Relaxed structures from a DFT study of a free-standing (001) film of 6 cation layers cut from tetragonal (P42/nmc) Hf0.5Zr0.5O2; indexed on a 3.6 × 3.6 × 5.2 Å cell, Hf and Zr in alternate planes, with 2 × (O added as a peroxide) on each face per 26 Å² cell

They can include metastable forms, forms that only their symmetry keeps from distorting, and reference structures, such as a clean host or a free molecule. Many lattices were held, and may come from another functional. Learned potentials proposed many of the starting structures, and made any amorphous part.

A film (6 Hf, 28 O and 6 Zr atoms), relaxed in r2SCAN+rVV10:
40
Lattice="5.0628 0 0 0 5.0632 0 0 0 30.9" pbc="T T F"
O 1.959 0.546 7.017
O 3.437 3.065 7.883
O 4.497 4.123 7.872
O 1.229 1.277 8.038
Zr 2.677 4.896 8.768
Hf 0.012 2.496 9.12
O 3.744 1.128 9.933
O 1.374 3.834 9.919
O 3.927 3.658 10.524
O 1.11 1.392 10.621
Hf 5.002 0.027 11.551
Zr 2.479 2.562 11.557
O 3.771 1.291 12.578
O 1.234 3.852 12.562
O 3.77 3.834 13.108
O 1.238 1.316 13.154
Hf 5.019 2.567 14.143
Zr 2.494 0.034 14.159
O 3.777 1.307 15.187
O 1.236 3.798 15.163
O 1.236 1.266 15.736
O 3.777 3.838 15.713
Zr 2.494 2.565 16.74
Hf 5.019 0.036 16.757
O 1.235 3.845 17.746
O 3.767 1.3 17.792
O 1.23 1.317 18.338
O 3.769 3.821 18.322
Zr 2.478 0.029 19.343
Hf 5 2.557 19.35
O 1.106 3.924 20.279
O 3.924 1.126 20.376
O 1.37 1.303 20.981
O 3.741 3.658 20.967
Hf 0.009 5.027 21.78
Zr 2.675 2.363 22.132
O 1.227 3.808 22.862
O 3.434 0.533 23.018
O 4.494 1.591 23.029
O 1.959 3.08 23.883

A film (6 Hf, 28 O and 6 Zr atoms), relaxed in r2SCAN+rVV10:
40
Lattice="5.0628 0 0 0 5.0632 0 0 0 30.8" pbc="T T F"
O 1.975 0.525 6.985
O 4.514 4.106 7.84
O 3.454 3.048 7.852
O 1.247 1.259 8.005
Zr 2.695 4.878 8.737
Hf 0.031 2.478 9.087
O 3.762 1.111 9.902
O 1.391 3.818 9.888
O 3.946 3.64 10.49
O 1.129 1.373 10.585
Hf 5.031 0.002 11.517
Zr 2.506 2.534 11.521
O 3.792 1.262 12.544
O 1.256 3.818 12.529
O 1.258 1.281 13.115
O 3.794 3.803 13.073
Zr 2.521 0.006 14.123
Hf 5.047 2.54 14.107
O 1.245 3.789 15.13
O 3.81 1.272 15.151
O 1.267 1.253 15.694
O 3.791 3.805 15.677
Hf 5.053 0.003 16.706
Zr 2.526 2.531 16.716
O 1.262 3.817 17.707
O 3.8 1.259 17.756
O 1.245 1.268 18.291
O 3.813 3.797 18.287
Hf 5.045 2.51 19.315
Zr 2.518 5.046 19.301
O 1.388 3.642 20.229
O 3.668 1.374 20.351
O 1.132 1.203 20.929
O 3.846 3.887 20.928
Zr 2.476 2.559 21.776
Hf 4.868 0.164 22.045
O 1.235 3.8 22.817
O 3.075 0.887 22.975
O 4.134 1.947 22.986
O 0.483 4.546 23.815

A film (6 Hf, 28 O and 6 Zr atoms), relaxed in r2SCAN+rVV10:
40
Lattice="5.0628 0 0 0 5.0632 0 0 0 30.8" pbc="T T F"
O 4.548 3.039 6.998
O 0.907 0.585 7.828
O 1.966 1.645 7.837
O 3.807 3.797 7.995
Hf 0.174 2.368 8.769
Zr 2.568 5.038 9.037
O 3.908 1.334 9.889
O 1.198 3.71 9.881
O 1.374 1.159 10.462
O 3.657 3.956 10.584
Hf 0.004 0.017 11.503
Zr 2.534 2.544 11.509
O 3.807 1.265 12.529
O 1.24 3.792 12.519
O 1.252 1.267 13.057
O 3.795 3.78 13.106
Zr 2.529 0 14.098
Hf 0 2.526 14.107
O 3.806 1.26 15.138
O 1.258 3.795 15.117
O 1.258 1.265 15.662
O 3.807 3.793 15.683
Hf 5.062 0.001 16.693
Zr 2.533 2.527 16.702
O 3.809 1.258 17.743
O 1.27 3.813 17.694
O 1.254 1.263 18.271
O 3.823 3.797 18.282
Hf 5.055 2.507 19.299
Zr 2.526 5.043 19.29
O 1.402 3.632 20.216
O 3.685 1.365 20.338
O 1.15 1.191 20.912
O 3.862 3.878 20.919
Zr 2.491 2.549 21.763
Hf 4.885 0.155 22.031
O 1.252 3.79 22.805
O 3.092 0.878 22.962
O 4.151 1.938 22.973
O 0.503 4.541 23.802
